Relaxed structures from a DFT study of HCl adsorbed on Ge(100)-(2×1), with one Cl on each dimer atom

They can include metastable forms and reference structures, such as a clean host or a free molecule. Learned potentials proposed many of the starting structures, and made any amorphous part.

A slab (Cl9Ge56H17), relaxed in r2SCAN+rVV10 with the first 32 atoms held:
82
Lattice="11.3135 0 0 0 11.3135 0 0 0 28" pbc="T T F"
H 3.676 0.848 5.005
H 9.331 0.846 5
H 4.809 1.98 5.005
H 10.467 1.982 5
H 0.846 3.675 5
H 6.505 3.676 5.005
H 1.982 4.811 5
H 7.637 4.809 5.005
H 3.675 6.503 5
H 9.333 6.505 5.005
H 4.811 7.639 5
H 10.465 7.637 5.005
H 0.848 9.333 5.005
H 6.503 9.331 5
H 1.98 10.465 5.005
H 7.639 10.467 5
Ge 2.828 0 5.937
Ge 8.485 0 5.937
Ge 0 2.828 5.937
Ge 5.657 2.828 5.937
Ge 2.828 5.657 5.937
Ge 8.485 5.657 5.937
Ge 0 8.485 5.937
Ge 5.657 8.485 5.937
Ge 1.414 1.414 7.351
Ge 7.071 1.414 7.351
Ge 4.243 4.243 7.351
Ge 9.899 4.243 7.351
Ge 1.414 7.071 7.351
Ge 7.071 7.071 7.351
Ge 4.243 9.899 7.351
Ge 9.899 9.899 7.351
Ge 11.294 0.019 8.757
Ge 2.809 2.848 8.757
Ge 8.504 2.809 8.757
Ge 0.02 5.637 8.758
Ge 5.638 5.677 8.757
Ge 2.848 8.465 8.757
Ge 8.466 8.504 8.758
Ge 5.676 11.294 8.757
Ge 4.242 1.414 10.092
Ge 7.07 4.243 10.092
Ge 9.899 7.07 10.093
Ge 1.415 9.899 10.093
Ge 9.9 1.415 10.242
Ge 1.415 4.242 10.243
Ge 4.242 7.07 10.243
Ge 7.07 9.898 10.242
Ge 2.829 0 11.468
Ge 5.655 2.83 11.465
Ge 8.485 5.655 11.468
Ge 0.002 8.483 11.466
Ge 8.483 0.001 11.693
Ge 0 2.829 11.697
Ge 2.829 5.656 11.698
Ge 5.656 8.484 11.697
Ge 1.479 1.353 13.009
Ge 7.006 1.479 13.002
Ge 4.306 4.178 13.011
Ge 9.835 4.304 13.01
Ge 7.132 7.005 13.009
Ge 1.351 7.133 13.01
Ge 9.961 9.837 13.004
Ge 4.18 9.963 13.01
Ge 5.139 0.521 14.263
Ge 3.354 2.303 14.266
Ge 7.964 3.345 14.263
Ge 6.181 5.131 14.266
Ge 10.792 6.177 14.263
Ge 9.009 7.961 14.254
Ge 2.307 9.007 14.263
Ge 0.522 10.789 14.255
Cl 5.687 0.005 16.276
Cl 2.829 2.822 16.284
Cl 8.479 2.797 16.276
Cl 5.663 5.656 16.284
Cl 11.303 5.661 16.285
Cl 2.824 8.495 16.285
Cl 8.485 8.485 16.28
Cl 11.31 11.312 16.281
H 8.824 10.959 17.578
Cl 8.466 11.296 18.762

A slab (Cl9Ge56H17), relaxed in r2SCAN+rVV10 with the first 32 atoms held:
82
Lattice="11.3135 0 0 0 11.3135 0 0 0 28" pbc="T T F"
H 3.676 0.848 5.005
H 9.331 0.846 5
H 4.809 1.98 5.005
H 10.467 1.982 5
H 0.846 3.675 5
H 6.505 3.676 5.005
H 1.982 4.811 5
H 7.637 4.809 5.005
H 3.675 6.503 5
H 9.333 6.505 5.005
H 4.811 7.639 5
H 10.465 7.637 5.005
H 0.848 9.333 5.005
H 6.503 9.331 5
H 1.98 10.465 5.005
H 7.639 10.467 5
Ge 2.828 0 5.937
Ge 8.485 0 5.937
Ge 0 2.828 5.937
Ge 5.657 2.828 5.937
Ge 2.828 5.657 5.937
Ge 8.485 5.657 5.937
Ge 0 8.485 5.937
Ge 5.657 8.485 5.937
Ge 1.414 1.414 7.351
Ge 7.071 1.414 7.351
Ge 4.243 4.243 7.351
Ge 9.899 4.243 7.351
Ge 1.414 7.071 7.351
Ge 7.071 7.071 7.351
Ge 4.243 9.899 7.351
Ge 9.899 9.899 7.351
Ge 11.294 0.019 8.757
Ge 2.809 2.848 8.757
Ge 8.504 2.809 8.757
Ge 0.019 5.638 8.757
Ge 5.637 5.677 8.757
Ge 2.847 8.466 8.757
Ge 8.466 8.505 8.757
Ge 5.676 11.294 8.757
Ge 4.242 1.414 10.093
Ge 7.07 4.242 10.092
Ge 9.9 7.072 10.093
Ge 1.414 9.899 10.094
Ge 9.899 1.414 10.242
Ge 1.415 4.243 10.242
Ge 4.242 7.072 10.242
Ge 7.071 9.9 10.242
Ge 2.828 0 11.468
Ge 5.656 2.829 11.467
Ge 8.484 5.658 11.465
Ge 0 8.485 11.468
Ge 8.486 -0.001 11.696
Ge 0.001 2.827 11.695
Ge 2.827 5.658 11.696
Ge 5.655 8.486 11.696
Ge 1.477 1.351 13.01
Ge 7.006 1.474 13.008
Ge 4.302 4.179 13.008
Ge 9.841 4.309 13.004
Ge 7.135 7.012 13.006
Ge 1.351 7.135 13.011
Ge 9.963 9.836 13.01
Ge 4.179 9.963 13.01
Ge 7.959 3.358 14.244
Ge 5.133 0.523 14.265
Ge 3.349 2.307 14.265
Ge 6.176 5.139 14.255
Ge 10.789 6.181 14.263
Ge 9.006 7.965 14.264
Ge 2.306 9.008 14.265
Ge 0.521 10.792 14.264
Cl 5.66 0.004 16.283
Cl 11.309 0.004 16.281
Cl 2.829 2.832 16.282
Cl 8.47 2.842 16.283
Cl 5.694 5.635 16.291
Cl 11.286 5.651 16.285
Cl 2.83 8.48 16.281
Cl 8.482 8.471 16.283
H 8.334 4.846 17.914
Cl 8.461 5.583 18.958
